Relaxed surfaces of NiSn (P63/mmc)

Miller indices refer to the conventional cell with roughly a = 3.9 Å, c = 5.1 Å. A slab's termination, or an adsorbate's site, needn't be the most stable one. Unless it was free, the lattice is the bulk crystal's, which may come from another functional.

A (10-10) slab (6 Ni and 6 Sn atoms), relaxed in RPBE:
12
Lattice="4.0299 0 0 0 5.1331 0 0 0 23.5867" pbc="T T F"
Sn 0 3.85 7.288
Ni 2.015 0.01 8.325
Ni 2.015 2.557 8.325
Sn 0 1.283 9.455
Sn 2.015 3.85 10.611
Ni 0 0 11.793
Ni 0 2.567 11.793
Sn 2.015 1.283 12.976
Sn 0 3.85 14.131
Ni 2.015 2.577 15.261
Ni 2.015 5.123 15.261
Sn 0 1.283 16.299

A (10-10) slab with H added as an adsorbate (1 H, 12 Ni and 12 Sn atoms), relaxed in RPBE with the first 14 atoms held:
25
Lattice="4.0299 5.1331 0 -4.0299 5.1331 0 0 0 23.5867" pbc="T T F"
Sn 0 3.85 6.038
Sn 0 8.983 6.038
Ni -2.015 5.143 7.075
Ni 2.015 5.143 7.075
Ni -2.015 7.69 7.075
Ni 2.015 7.69 7.075
Sn 0 1.283 8.205
Sn 0 6.416 8.205
Sn -2.015 3.85 9.361
Sn 2.015 3.85 9.361
Ni 0 0 10.543
Ni 0 2.567 10.543
Ni 0 5.133 10.543
Ni 0 7.7 10.543
Sn -2.015 6.446 11.76
Sn 2.015 6.387 11.76
Sn -0.021 3.85 12.868
Sn 0.021 8.983 12.868
Ni -2.015 5.137 14.019
Ni 2.015 7.696 14.019
Ni 2.015 2.599 14.128
Ni 2.015 5.101 14.128
Sn 0 1.283 15.074
Sn 0 6.416 15.074
H 2.015 3.85 15.165
